Relaxed structures from a DFT study of an O vacancy in amorphous Ga-Zn oxide (Ga:Zn = 1:2)

They can include metastable forms and reference structures, such as a clean host or a free molecule. Learned potentials proposed many of the starting structures, and made any amorphous part.

A periodic cell (Ga24O83Zn48, charge +2), relaxed in r2SCAN:
155
Lattice="12.6149 0 0 0 12.6149 0 0 0 12.6149" pbc="T T T"
Ga 1.21 7.101 0.148
O 11.423 0.415 0.321
Zn 4.128 5.743 0.311
Zn 6.113 0.791 0.665
O 1.091 3.326 0.748
O 4.412 12.278 0.682
Zn 12.018 2.416 0.76
O 1.434 12.348 0.795
Zn 6.715 3.974 0.908
Zn 10.496 6.765 0.978
O 12.274 7.547 0.996
O 8.577 0.793 1.1
O 9.076 8.04 1.171
O 4.516 9.109 1.169
O 2.534 6.619 1.304
O 8.705 3.954 1.426
O 5.512 5.268 1.453
Zn 5.263 10.686 1.626
Ga 8.278 11.597 1.599
Ga 2.953 0.043 1.722
Zn 12.48 12.556 1.903
O 6.272 2.225 1.982
Zn 3.289 8.308 2.337
O 6.567 11.813 2.323
O 3.238 1.801 2.398
Ga 1.669 2.81 2.427
O 0.029 1.883 2.595
Ga 0.03 8.231 2.672
O 1.578 9.147 2.706
O 9.255 10.565 2.7
Zn 8.337 2.068 2.753
Ga 9.406 8.649 2.871
Zn 8.753 5.133 2.959
O 10.243 6.365 3.068
Zn 2.184 6.015 3.175
O 2.931 11.622 3.199
Ga 4.903 2.199 3.268
Zn 5.231 5.577 3.279
O 11.178 8.971 3.422
O 1.772 4.218 3.579
O 3.839 6.94 3.68
O 12.423 11.844 3.655
Zn 10.782 10.877 3.816
O 0.475 6.834 3.879
Zn 1.412 10.637 3.908
O 8.606 0.611 4.042
O 7.122 5.747 3.951
O 8.932 3.478 4.058
O 4.73 3.812 4.113
Zn 6.941 12.309 4.217
Zn 12.442 1.027 4.378
Ga 11.422 6.156 4.481
O 8.45 8.464 4.476
O 5.25 0.801 4.553
O 11.722 4.329 4.846
Zn 3.891 11.948 4.787
Ga 7.175 7.253 5.003
O 1.224 2.062 5.202
Ga 0.897 3.881 5.159
Ga 10.295 3.192 5.263
Zn 3.861 8.04 5.285
O 3.79 10.039 5.436
O 11.048 1.528 5.64
Zn 7.776 4.431 5.55
Zn 9.455 0.254 5.711
Zn 0.697 7.907 5.673
O 0.715 9.893 5.707
O 5.766 8.079 5.808
O 10.309 10.983 5.75
O 7.162 11.166 5.811
Zn 8.648 9.864 5.855
Ga 4.83 3.859 5.953
O 11.522 7.107 6.07
Zn 5.62 10.002 6.149
O 6.507 3.129 6.267
O 2.385 7.461 6.419
O 2.932 12.448 6.406
Zn 5.321 1.267 6.492
Ga 2.33 1.522 6.593
O 4.479 5.5 6.647
O 7.54 6.212 6.555
O 3.838 2.534 6.728
O 9.352 3.799 6.687
O 1.408 4.665 6.708
Ga 11.849 10.482 6.691
Zn 2.355 10.598 6.784
Ga 2.742 5.858 7.159
Zn 12.096 1.335 7.328
O 8.657 0.582 7.481
Zn 8.859 7.073 7.528
O 0.047 11.981 7.476
Zn 7.77 2.394 7.567
Zn 5.828 6.56 7.625
O 8.617 8.982 7.683
Zn 7.113 11.87 7.816
O 1.223 2 7.979
Zn 11.558 7.272 7.965
O 5.588 10.597 8.018
O 11.369 9.365 8.111
O 6.119 0.923 8.182
Zn 10.035 4.167 8.467
O 2.574 9.723 8.483
Zn 1.034 3.987 8.572
O 10.889 1.869 8.728
O 9.955 6.296 8.821
O 5.39 8.086 8.863
Ga 4.344 9.638 8.916
O 2.649 5.473 8.988
Zn 7.028 9.173 8.982
Ga 9.675 9.957 9.028
Ga 9.593 0.661 9.084
O 8.392 3.301 9.148
O 10.488 11.64 9.216
O 11.801 4.314 9.263
Ga 12.3 11.829 9.267
O 6.07 5.524 9.378
O 7.973 10.842 9.394
O 0.016 7.25 9.578
Ga 5.274 1.296 9.786
Zn 1.994 1.421 9.753
O 5.374 3.08 9.922
O 3.604 0.544 10.036
Ga 6.964 4.007 9.98
Zn 4.23 4.725 10.022
Zn 1.925 6.837 10.117
Zn 11.907 2.539 10.248
O 0.238 0.631 10.301
Zn 11.99 8.919 10.258
Zn 2.04 9.908 10.333
O 1.24 3.088 10.428
Zn 9.288 7.064 10.476
Zn 11.822 5.696 10.574
Zn 5.977 7.071 10.595
O 10.087 8.951 10.601
O 0.281 10.617 10.585
O 7.618 8.004 10.743
O 8.93 0.711 10.793
O 4.019 10.131 10.75
Zn 7.626 11.843 11.013
O 6.053 0.37 11.29
O 4.282 6.898 11.366
Zn 4.273 11.935 11.393
O 1.895 8.294 11.496
O 0.906 5.669 11.625
O 7.557 4.195 11.715
O 3.591 4.247 11.806
Ga 1.828 4.039 11.858
O 10.215 5.796 11.852
Zn 0.357 12.202 11.893
O 10.576 2.812 12.062
Zn 3.927 8.631 12.053
Zn 8.55 9.028 12.189
Ga 9.781 1.057 12.342
Ga 9.296 4.21 12.303
O 7.959 10.79 12.591

A periodic cell (Ga24O83Zn48, charge +2), relaxed in HSE06:
155
Lattice="12.6149 0 0 0 12.6149 0 0 0 12.6149" pbc="T T T"
Ga 1.212 7.1 0.14
O 11.426 0.422 0.318
Zn 4.129 5.742 0.311
Zn 6.096 0.783 0.673
O 1.093 3.332 0.746
O 4.407 12.265 0.687
Zn 12.017 2.428 0.768
O 1.442 12.354 0.777
Zn 6.721 3.976 0.909
Zn 10.502 6.771 0.99
O 12.28 7.557 0.983
O 8.6 0.79 1.109
O 9.074 8.039 1.181
O 4.517 9.106 1.171
O 2.524 6.62 1.3
O 8.701 3.973 1.427
O 5.508 5.258 1.453
Zn 5.282 10.678 1.608
Ga 8.282 11.605 1.603
Ga 2.95 0.044 1.718
Zn 12.5 12.57 1.894
O 6.268 2.217 1.983
Zn 3.284 8.305 2.33
O 6.574 11.808 2.321
O 3.243 1.805 2.385
Ga 1.678 2.815 2.417
O 0.043 1.888 2.591
Ga 0.027 8.23 2.66
O 1.57 9.148 2.704
O 9.258 10.569 2.695
Zn 8.335 2.06 2.767
Ga 9.399 8.665 2.869
Zn 8.76 5.132 2.971
O 10.263 6.346 3.068
Zn 2.182 6.014 3.17
O 2.887 11.659 3.209
Ga 4.902 2.197 3.266
Zn 5.239 5.578 3.275
O 11.174 8.968 3.402
O 1.776 4.212 3.577
O 12.404 11.855 3.64
O 3.836 6.941 3.671
Zn 10.781 10.868 3.819
O 0.476 6.841 3.867
Zn 1.385 10.641 3.895
O 7.128 5.751 3.96
O 8.598 0.609 4.055
O 8.943 3.475 4.061
O 4.736 3.807 4.111
Zn 6.936 12.309 4.22
Zn 12.434 1.036 4.369
O 5.242 0.8 4.55
Ga 11.437 6.155 4.479
O 8.451 8.464 4.473
O 11.733 4.33 4.844
Zn 3.869 11.955 4.783
Ga 7.177 7.255 5.003
O 1.216 2.058 5.209
Ga 0.902 3.875 5.154
Ga 10.302 3.204 5.264
Zn 3.866 8.038 5.279
O 3.8 10.047 5.43
O 11.045 1.538 5.637
Zn 7.779 4.429 5.56
Zn 9.457 0.259 5.72
Zn 0.705 7.912 5.664
O 0.711 9.899 5.712
O 5.769 8.081 5.79
O 10.313 10.982 5.751
O 7.157 11.163 5.816
Ga 4.831 3.856 5.946
Zn 8.647 9.867 5.856
O 11.542 7.097 6.069
Zn 5.62 9.994 6.159
O 6.503 3.131 6.269
O 2.389 7.449 6.408
O 2.942 12.456 6.418
Zn 5.295 1.267 6.497
Ga 2.326 1.524 6.592
O 7.536 6.223 6.556
O 3.828 2.54 6.712
O 9.365 3.823 6.677
O 1.415 4.658 6.699
O 4.476 5.489 6.651
Ga 11.848 10.483 6.696
Zn 2.37 10.593 6.781
Ga 2.741 5.851 7.153
Zn 12.094 1.331 7.327
O 8.655 0.585 7.491
Zn 8.853 7.083 7.527
O 0.037 11.979 7.482
Zn 7.747 2.383 7.577
Zn 5.825 6.543 7.63
O 8.62 8.989 7.69
Zn 7.108 11.866 7.82
O 1.225 1.998 7.978
Zn 11.55 7.278 7.967
O 5.595 10.58 8.03
O 11.363 9.368 8.11
O 6.108 0.918 8.182
Zn 10.023 4.177 8.464
O 2.592 9.712 8.479
Zn 1.031 3.986 8.566
O 10.89 1.852 8.731
O 9.948 6.308 8.819
O 5.402 8.082 8.862
Ga 4.352 9.625 8.924
O 2.645 5.473 8.98
Zn 7.035 9.179 8.994
Ga 9.673 9.96 9.033
Ga 9.595 0.65 9.087
O 8.38 3.307 9.136
O 10.491 11.635 9.218
O 11.794 4.31 9.26
Ga 12.298 11.828 9.269
O 6.069 5.51 9.383
O 7.979 10.852 9.398
O 0.001 7.253 9.587
Ga 5.277 1.292 9.791
Zn 1.99 1.419 9.755
O 5.38 3.071 9.935
O 3.607 0.555 10.047
Ga 6.963 3.999 9.99
Zn 4.23 4.721 10.022
Zn 1.899 6.826 10.108
Zn 11.914 2.533 10.232
O 0.243 0.621 10.301
Zn 11.979 8.926 10.261
Zn 2.045 9.892 10.322
O 1.237 3.087 10.429
Zn 9.296 7.074 10.482
Zn 11.817 5.689 10.573
Zn 5.99 7.06 10.588
O 10.083 8.959 10.603
O 0.29 10.614 10.575
O 7.623 8.007 10.749
O 4.019 10.132 10.748
O 8.949 0.706 10.8
Zn 7.638 11.849 11.024
O 6.054 0.367 11.294
O 4.31 6.904 11.383
Zn 4.274 11.937 11.391
O 1.901 8.284 11.488
O 0.901 5.667 11.626
O 7.568 4.19 11.713
O 3.578 4.256 11.8
Ga 1.821 4.039 11.853
O 10.214 5.798 11.859
Zn 0.336 12.187 11.893
O 10.57 2.819 12.082
Zn 3.931 8.632 12.052
Zn 8.531 9.027 12.205
Ga 9.788 1.066 12.349
Ga 9.297 4.217 12.314
O 7.949 10.792 12.603

A periodic cell (Ga24O83Zn48, charge +2), relaxed in r2SCAN:
155
Lattice="12.6149 0 0 0 12.6149 0 0 0 12.6149" pbc="T T T"
Zn 6.311 1.252 0.051
Zn 4.031 5.773 0.256
O 4.593 0.108 0.502
O 8.054 0.547 0.793
Ga 0.994 5.927 0.817
Zn 6.675 4.117 0.903
O 1.411 0.146 1.02
O 10.753 0.372 1.068
O 1.218 4.066 1.15
O 8.64 4.513 1.057
Zn 10.399 6.672 1.066
O 9.108 8.071 1.139
O 4.217 9.385 1.056
O 12.319 7.131 1.179
O 5.567 5.577 1.292
Ga 7.818 11.345 1.298
Ga 3.149 0.567 1.527
Zn 12.352 1.136 1.501
O 2.555 6.532 1.506
Zn 4.791 10.997 1.77
O 6.458 2.464 2.158
Zn 3.164 8.345 2.192
O 9.186 10.699 2.349
O 3.346 2.192 2.379
O 1.47 9.339 2.527
Zn 1.278 11.237 2.507
O 6.455 11.32 2.522
Ga 0.072 8.199 2.622
Ga 1.764 3.165 2.657
Ga 9.428 8.912 2.728
O 3.176 11.813 2.791
Zn 10.242 12.231 2.761
Zn 8.796 5.094 2.868
Zn 8.092 2.011 3.032
O 0.304 2.146 2.95
Zn 5.3 5.769 3.144
O 10.278 6.293 3.131
Ga 5.025 2.38 3.285
O 11.216 9.04 3.28
O 12.239 12.003 3.442
Zn 2.324 6.131 3.556
O 3.925 7.16 3.639
O 7.184 5.794 3.848
O 8.813 0.467 3.946
O 1.892 4.355 4.029
O 0.497 6.964 4.023
O 8.926 3.477 4.121
O 4.796 4.037 4.054
Zn 7.034 12.138 4.119
O 5.325 0.812 4.36
O 8.565 8.584 4.368
Zn 12.486 1.023 4.468
Ga 11.409 6.2 4.538
Zn 11.778 10.423 4.468
Zn 3.803 12.044 4.592
Ga 7.345 7.322 4.846
O 11.619 4.384 5.024
Zn 3.869 8.188 5.256
O 3.894 10.166 5.298
Ga 10.25 3.167 5.408
Ga 0.761 3.941 5.405
Zn 7.734 4.51 5.483
O 5.852 8.065 5.637
O 10.96 1.48 5.708
O 0.861 2.138 5.722
Zn 9.501 0.124 5.798
Zn 0.666 7.974 5.813
O 7.336 11.131 5.756
Ga 4.822 3.931 5.886
Zn 8.814 9.814 5.892
O 0.489 9.923 5.902
Zn 5.728 10.035 5.944
O 10.466 10.957 5.902
O 6.505 3.131 6.149
O 2.624 12.505 6.059
Zn 5.377 1.287 6.249
O 11.354 7.133 6.156
O 3.808 2.506 6.372
O 7.722 6.286 6.433
O 2.43 7.452 6.386
Zn 2.32 10.649 6.538
Ga 2.319 1.544 6.715
O 4.492 5.5 6.718
O 9.301 3.736 6.907
O 1.25 4.879 6.87
Zn 5.897 6.773 7.228
Zn 9.373 6.987 7.17
Ga 11.843 10.604 7.174
Ga 2.765 5.887 7.272
Zn 7.889 2.43 7.407
O 8.566 0.54 7.481
Zn 12.158 1.358 7.492
O 8.729 8.794 7.606
O 5.668 0.357 7.814
Zn 7.115 11.678 7.777
O 5.808 10.132 7.88
O 0.139 12.061 7.913
Zn 11.858 7.21 8.1
O 2.688 9.815 8.222
O 1.386 2.031 8.266
O 11.431 9.185 8.275
Zn 1.069 3.985 8.628
Zn 10.192 4.133 8.689
O 10.247 6.206 8.699
Ga 4.385 9.435 8.748
O 10.775 1.92 8.768
O 5.245 7.751 8.765
Zn 7.084 8.871 8.91
O 10.442 11.48 8.931
O 2.663 5.252 9.043
Ga 9.648 9.744 9.038
Ga 9.571 0.554 9.065
O 7.175 2.41 9.164
O 7.97 10.624 9.315
Ga 5.685 1.336 9.353
O 4.181 2.334 9.526
O 12.016 4.131 9.57
O 0.358 7.232 9.733
Ga 12.112 11.775 9.695
Zn 2.489 1.56 9.81
O 5.898 5.025 9.831
Zn 2.158 10.638 9.856
Zn 4.171 4.206 9.973
Zn 9.195 6.661 10.321
Zn 11.992 8.823 10.334
Ga 7.121 3.784 10.363
O 8.828 4.512 10.366
Zn 2.194 6.637 10.364
Zn 11.796 2.381 10.538
Zn 5.744 6.81 10.456
O 4.128 10.088 10.521
O 7.514 7.688 10.57
O 10.037 8.743 10.598
O 0.39 10.415 10.557
O 2.554 12.405 10.608
Zn 11.999 5.733 10.657
O 5.981 0.214 10.807
O 8.963 0.425 10.778
O 11.976 0.444 10.938
Zn 7.567 11.652 10.896
O 1.223 2.335 11.203
O 3.891 7.069 11.307
Zn 4.336 11.948 11.277
O 1.111 5.495 11.64
Zn 1.064 0.294 11.764
O 3.622 4.163 11.866
O 10.498 5.866 11.89
Zn 4.172 8.83 11.94
O 10.443 2.659 12.032
O 6.785 2.994 11.972
Ga 1.888 3.775 12.023
Zn 8.506 8.79 12.023
Ga 9.547 4.246 12.105
Ga 9.615 1.017 12.393
O 7.539 10.425 12.371

A periodic cell (Ga24O83Zn48, charge +2), relaxed in HSE06:
155
Lattice="12.6149 0 0 0 12.6149 0 0 0 12.6149" pbc="T T T"
Zn 6.307 1.239 0.014
Zn 4.033 5.764 0.252
O 4.57 0.108 0.493
O 8.027 0.515 0.75
Ga 0.992 5.92 0.812
Zn 6.689 4.102 0.929
O 1.406 0.164 1.004
O 10.726 0.391 1.074
O 1.217 4.061 1.136
O 8.653 4.518 1.071
Zn 10.402 6.673 1.069
O 4.217 9.385 1.053
O 12.323 7.123 1.18
O 9.114 8.07 1.151
O 5.564 5.559 1.291
Ga 7.8 11.334 1.292
Ga 3.14 0.572 1.526
Zn 12.34 1.142 1.471
O 2.545 6.529 1.496
Zn 4.778 11.004 1.761
O 6.476 2.476 2.209
Zn 3.151 8.348 2.175
O 9.168 10.699 2.346
O 3.338 2.189 2.383
O 1.45 9.342 2.496
Zn 1.26 11.242 2.476
O 6.445 11.316 2.518
Ga 1.752 3.161 2.644
Ga 0.06 8.203 2.613
Ga 9.428 8.92 2.731
Zn 10.227 12.227 2.75
O 3.157 11.818 2.78
O 0.281 2.161 2.921
Zn 8.807 5.107 2.884
Zn 8.092 2.05 3.115
Zn 5.303 5.769 3.14
O 10.298 6.29 3.143
Ga 5.018 2.381 3.293
O 11.216 9.055 3.273
O 12.229 12.004 3.437
Zn 2.316 6.138 3.539
O 3.918 7.166 3.623
O 7.185 5.8 3.855
O 8.81 0.471 3.959
O 1.878 4.363 3.998
O 0.496 6.98 4.016
O 4.787 4.033 4.062
Zn 7.04 12.124 4.111
O 8.95 3.503 4.16
O 5.312 0.812 4.361
Zn 12.474 1.042 4.441
O 8.567 8.584 4.368
Ga 11.425 6.204 4.547
Zn 11.788 10.427 4.475
Zn 3.79 12.037 4.58
Ga 7.35 7.325 4.845
O 11.633 4.394 5.042
Zn 3.873 8.186 5.241
O 3.899 10.163 5.292
Ga 10.27 3.184 5.442
Ga 0.778 3.939 5.387
Zn 7.745 4.518 5.503
O 5.855 8.058 5.631
O 10.98 1.497 5.722
O 0.898 2.139 5.665
Zn 9.522 0.132 5.803
Zn 0.677 7.976 5.809
O 7.333 11.122 5.753
Ga 4.829 3.93 5.888
Zn 8.819 9.818 5.894
O 0.49 9.923 5.911
O 10.475 10.959 5.91
Zn 5.728 10.023 5.954
O 6.511 3.137 6.148
O 2.65 12.505 6.074
Zn 5.362 1.29 6.247
O 11.379 7.126 6.168
O 3.813 2.517 6.388
O 7.731 6.297 6.43
O 2.438 7.441 6.381
Zn 2.335 10.648 6.54
Ga 2.322 1.55 6.688
O 4.495 5.491 6.725
O 9.309 3.733 6.931
O 1.271 4.861 6.854
Zn 5.891 6.774 7.216
Zn 9.373 6.997 7.181
Ga 11.845 10.596 7.181
Ga 2.768 5.879 7.265
Zn 7.883 2.428 7.418
O 8.579 0.546 7.481
Zn 12.162 1.335 7.509
O 8.736 8.802 7.613
O 5.691 0.375 7.81
Zn 7.119 11.68 7.768
O 5.805 10.142 7.885
O 0.133 12.044 7.931
Zn 11.845 7.217 8.122
O 1.38 2.03 8.231
O 2.702 9.804 8.22
O 11.429 9.189 8.287
Zn 1.061 3.985 8.611
Zn 10.186 4.143 8.708
O 10.235 6.211 8.71
O 10.781 1.902 8.78
O 5.276 7.766 8.763
Ga 4.395 9.438 8.755
Zn 7.091 8.882 8.919
O 10.443 11.474 8.94
O 2.658 5.255 9.034
Ga 9.65 9.745 9.048
Ga 9.576 0.544 9.065
O 7.17 2.418 9.174
O 7.975 10.629 9.312
Ga 5.687 1.339 9.35
O 4.181 2.326 9.53
O 12.013 4.127 9.565
O 0.35 7.232 9.75
Ga 12.103 11.763 9.71
Zn 2.481 1.562 9.78
O 5.897 5.015 9.846
Zn 2.157 10.632 9.844
Zn 4.169 4.198 9.973
Zn 9.191 6.655 10.336
Ga 7.118 3.781 10.378
O 8.82 4.509 10.388
Zn 2.195 6.622 10.368
Zn 5.751 6.804 10.447
Zn 11.992 8.824 10.356
Zn 11.786 2.368 10.542
O 4.126 10.085 10.52
O 7.519 7.685 10.58
O 10.038 8.755 10.607
O 0.395 10.414 10.562
O 2.557 12.405 10.575
Zn 11.999 5.723 10.658
O 5.976 0.21 10.796
O 8.967 0.42 10.771
O 11.985 0.432 10.948
Zn 7.572 11.648 10.901
O 1.225 2.338 11.182
O 3.899 7.07 11.305
Zn 4.328 11.95 11.264
O 1.107 5.49 11.641
Zn 1.087 0.291 11.741
O 3.605 4.162 11.859
O 10.498 5.857 11.895
Zn 4.172 8.831 11.939
O 10.425 2.653 12.034
O 6.776 2.995 11.983
Ga 1.879 3.772 12.013
Zn 8.502 8.786 12.034
Ga 9.547 4.244 12.119
Ga 9.593 1.012 12.391
O 7.526 10.413 12.369

A periodic cell (Ga24O83Zn48, charge +2), relaxed in r2SCAN:
155
Lattice="12.6149 0 0 0 12.6149 0 0 0 12.6149" pbc="T T T"
O 7.643 10.619 0.004
Ga 1.112 6.95 0.24
Zn 4.039 5.83 0.262
Zn 6.263 0.9 0.487
O 4.575 12.41 0.626
O 1.509 0.081 0.718
O 11.102 0.685 0.838
Zn 6.729 4.111 0.849
O 8.272 0.66 0.934
Zn 11.928 2.461 0.922
O 0.967 3.505 0.95
Zn 10.424 6.741 1.049
O 4.151 9.215 1.069
O 12.237 7.355 1.217
O 5.553 5.476 1.307
O 8.911 7.886 1.309
O 8.678 3.965 1.433
O 2.446 6.527 1.42
Ga 3.063 0.167 1.624
Zn 5.108 10.675 1.596
Ga 8.111 11.474 1.597
Zn 12.556 12.564 1.769
O 6.284 2.312 1.905
O 3.271 1.875 2.405
Zn 3.243 8.237 2.357
Ga 1.666 2.824 2.515
O 6.508 11.457 2.521
O 9.286 10.499 2.564
O 0.105 1.877 2.738
Zn 8.211 2.024 2.743
Ga 12.54 8.048 2.872
Ga 9.361 8.612 2.946
Zn 8.742 5.116 2.986
O 2.957 11.592 3.007
Ga 4.954 2.224 3.225
Zn 5.268 5.625 3.171
O 10.2 6.35 3.226
O 1.544 8.87 3.209
Zn 2.175 5.921 3.31
O 11.124 8.941 3.517
O 12.411 11.817 3.527
O 3.825 6.906 3.704
Zn 10.749 10.889 3.735
O 1.77 4.147 3.783
Zn 1.404 10.729 3.785
O 7.105 5.769 3.932
O 8.541 0.571 3.987
O 4.777 3.874 3.999
O 8.817 3.448 4.098
O 0.312 6.751 4.237
Zn 6.924 12.194 4.261
Zn 12.284 0.965 4.367
O 5.258 0.787 4.46
O 8.456 8.442 4.556
Zn 3.925 11.921 4.613
Ga 11.227 6.077 4.75
O 11.563 4.226 4.942
Ga 7.231 7.198 5.081
Ga 10.145 3.06 5.303
Ga 0.737 3.835 5.262
Zn 3.979 7.993 5.314
Zn 1.163 8.217 5.314
O 3.931 10.048 5.317
O 0.854 2.003 5.55
Zn 7.65 4.382 5.512
O 10.89 1.412 5.648
Zn 9.343 0.117 5.691
O 0.838 10.096 5.688
O 10.368 10.978 5.697
Ga 4.77 3.87 5.845
O 7.334 11.074 5.845
O 5.819 8.019 5.877
Zn 8.812 9.723 6.003
Zn 5.737 9.971 6.085
O 6.402 3.081 6.206
O 3.038 12.505 6.311
Zn 5.103 1.183 6.44
O 3.692 2.553 6.452
O 10.817 6.589 6.482
O 2.466 7.494 6.464
O 4.422 5.471 6.635
O 7.526 6.085 6.593
Ga 2.245 1.488 6.652
O 1.255 4.769 6.723
Zn 2.541 10.638 6.697
Ga 11.947 10.649 6.682
O 9.199 3.603 6.801
Ga 2.693 5.84 7.18
Zn 12.1 1.367 7.334
Zn 7.711 2.258 7.394
O 8.609 0.499 7.499
Zn 9.119 6.67 7.488
Zn 5.818 6.47 7.613
O 0.077 12.109 7.598
O 8.736 8.645 7.739
Zn 11.915 7.446 7.785
O 11.462 9.318 7.84
Zn 7.147 11.742 7.854
O 5.966 0.691 8.026
O 5.73 10.393 7.986
O 1.337 2.045 8.177
Zn 10.22 3.937 8.388
O 2.733 9.782 8.366
Zn 1.04 4.006 8.562
O 10.754 1.94 8.666
O 5.426 7.948 8.878
Zn 7.117 8.979 8.927
Ga 4.441 9.534 8.924
O 2.602 5.322 8.993
Ga 9.831 9.71 8.968
O 10.46 11.483 8.965
Ga 9.625 0.526 9.053
O 9 5.46 9.193
O 7.413 2.743 9.27
O 11.875 4.23 9.35
O 5.89 5.366 9.447
O 0.143 7.063 9.424
O 8.065 10.605 9.412
Ga 12.205 11.81 9.42
Ga 5.925 1.64 9.608
Zn 2.653 1.776 9.643
O 4.369 2.566 9.623
Ga 7.459 4.492 9.813
Zn 2.252 10.797 9.935
Zn 4.198 4.452 9.984
Zn 11.873 2.446 10.314
Zn 2.09 6.748 10.259
O 10.378 8.56 10.341
O 0.432 10.508 10.327
Zn 12.403 8.741 10.412
O 2.718 0.01 10.465
O 12.115 0.541 10.638
Zn 11.864 5.703 10.583
Zn 5.747 7.016 10.623
Zn 9.257 6.974 10.554
O 4.134 10.178 10.686
O 8.982 0.506 10.777
O 1.247 2.609 10.865
O 7.509 7.793 10.893
Zn 7.653 11.657 10.982
O 6.11 0.449 11.074
O 3.96 7.033 11.301
Zn 4.403 12.065 11.279
Zn 1.158 0.573 11.562
O 7.654 4.306 11.641
O 0.913 5.553 11.638
O 1.525 8.237 11.599
O 3.561 4.258 11.845
O 10.306 5.798 11.918
Zn 3.464 8.828 11.946
O 10.508 2.804 12.021
Ga 1.803 3.928 11.992
Ga 9.734 1.02 12.341
Ga 9.352 4.224 12.335
Zn 8.017 8.769 12.465

A periodic cell (Ga24O83Zn48, charge +2), relaxed in HSE06:
155
Lattice="12.6149 0 0 0 12.6149 0 0 0 12.6149" pbc="T T T"
O 7.629 10.618 0.009
Ga 1.111 6.947 0.242
Zn 4.032 5.823 0.26
Zn 6.259 0.901 0.491
O 4.567 12.407 0.631
O 1.51 0.085 0.721
O 11.097 0.686 0.826
Zn 6.737 4.122 0.847
O 8.266 0.653 0.929
Zn 11.912 2.469 0.93
O 0.971 3.493 0.94
Zn 10.425 6.749 1.052
O 4.16 9.208 1.077
O 12.239 7.356 1.215
O 5.546 5.471 1.306
O 8.912 7.889 1.32
O 8.677 4.002 1.429
O 2.439 6.527 1.42
Ga 3.058 0.166 1.627
Zn 5.118 10.677 1.579
Ga 8.108 11.475 1.592
Zn 12.546 12.565 1.752
O 6.284 2.308 1.917
O 3.267 1.874 2.405
Zn 3.236 8.235 2.354
Ga 1.661 2.82 2.505
O 6.514 11.452 2.52
O 9.281 10.507 2.56
O 0.096 1.887 2.73
Zn 8.193 2.025 2.774
Ga 12.528 8.04 2.871
Ga 9.353 8.628 2.944
Zn 8.75 5.123 2.998
O 2.942 11.602 3.011
Ga 4.947 2.222 3.228
Zn 5.273 5.622 3.168
O 10.217 6.341 3.236
O 1.53 8.866 3.204
Zn 2.174 5.922 3.308
O 11.118 8.943 3.496
O 12.405 11.824 3.512
O 3.824 6.906 3.7
Zn 10.751 10.887 3.731
O 1.756 4.146 3.765
Zn 1.388 10.728 3.771
O 7.105 5.769 3.94
O 8.538 0.577 4.007
O 4.772 3.868 4.002
O 8.831 3.453 4.103
O 0.307 6.759 4.236
Zn 6.929 12.188 4.26
Zn 12.286 0.971 4.357
O 5.254 0.786 4.456
O 8.455 8.439 4.551
Zn 3.913 11.926 4.61
Ga 11.235 6.077 4.761
O 11.568 4.231 4.96
Ga 7.234 7.196 5.081
Ga 10.151 3.065 5.311
Ga 0.742 3.831 5.251
Zn 3.99 7.988 5.311
Zn 1.177 8.227 5.297
O 3.94 10.053 5.315
O 0.866 2.004 5.532
Zn 7.657 4.379 5.52
O 10.899 1.422 5.646
Zn 9.356 0.121 5.703
O 0.836 10.1 5.686
O 10.375 10.978 5.692
Ga 4.771 3.868 5.843
O 7.33 11.069 5.849
O 5.825 8.014 5.871
Zn 8.812 9.725 5.998
Zn 5.737 9.961 6.097
O 6.401 3.085 6.203
O 3.038 12.516 6.31
Zn 5.094 1.186 6.441
O 2.467 7.486 6.449
O 3.693 2.558 6.452
O 10.828 6.594 6.489
Ga 2.246 1.498 6.64
O 4.423 5.463 6.638
O 7.533 6.091 6.59
O 1.274 4.76 6.706
Zn 2.55 10.641 6.689
Ga 11.948 10.648 6.68
O 9.203 3.597 6.803
Ga 2.696 5.839 7.172
Zn 12.1 1.358 7.338
Zn 7.704 2.257 7.403
O 8.616 0.502 7.507
Zn 9.121 6.673 7.483
Zn 5.821 6.463 7.612
O 0.063 12.103 7.602
O 8.741 8.65 7.744
Zn 11.913 7.463 7.801
O 11.458 9.328 7.838
Zn 7.146 11.745 7.848
O 5.974 0.701 8.023
O 5.736 10.388 7.996
O 1.34 2.046 8.162
Zn 10.214 3.927 8.401
O 2.753 9.787 8.357
Zn 1.041 4.011 8.545
O 10.753 1.933 8.672
O 5.435 7.95 8.876
Zn 7.123 8.989 8.924
Ga 4.448 9.531 8.929
O 2.597 5.33 8.981
Ga 9.828 9.713 8.972
O 10.457 11.482 8.979
Ga 9.627 0.521 9.059
O 8.999 5.457 9.197
O 7.402 2.747 9.274
O 11.881 4.22 9.348
O 0.136 7.066 9.44
O 8.069 10.612 9.413
Ga 12.2 11.8 9.421
O 5.893 5.36 9.453
Ga 5.922 1.639 9.608
Zn 2.649 1.767 9.639
O 4.367 2.557 9.627
Ga 7.46 4.492 9.815
Zn 2.257 10.788 9.926
Zn 4.193 4.443 9.977
Zn 11.886 2.433 10.307
Zn 2.086 6.744 10.266
O 10.374 8.563 10.337
O 0.438 10.505 10.317
Zn 12.398 8.743 10.434
O 2.72 0.002 10.459
O 12.129 0.534 10.628
Zn 11.873 5.689 10.582
Zn 5.746 7.012 10.612
Zn 9.248 6.976 10.561
O 4.133 10.171 10.685
O 8.99 0.508 10.781
O 1.252 2.604 10.864
O 7.506 7.789 10.91
Zn 7.662 11.66 10.988
O 6.105 0.451 11.073
O 3.96 7.031 11.302
Zn 4.401 12.064 11.279
Zn 1.166 0.558 11.558
O 7.662 4.299 11.635
O 0.915 5.549 11.648
O 1.523 8.235 11.614
O 3.552 4.258 11.839
O 10.305 5.802 11.921
O 10.496 2.811 12.036
Ga 1.8 3.921 11.987
Zn 3.471 8.822 11.953
Ga 9.724 1.031 12.347
Ga 9.352 4.236 12.337
Zn 7.999 8.766 12.481
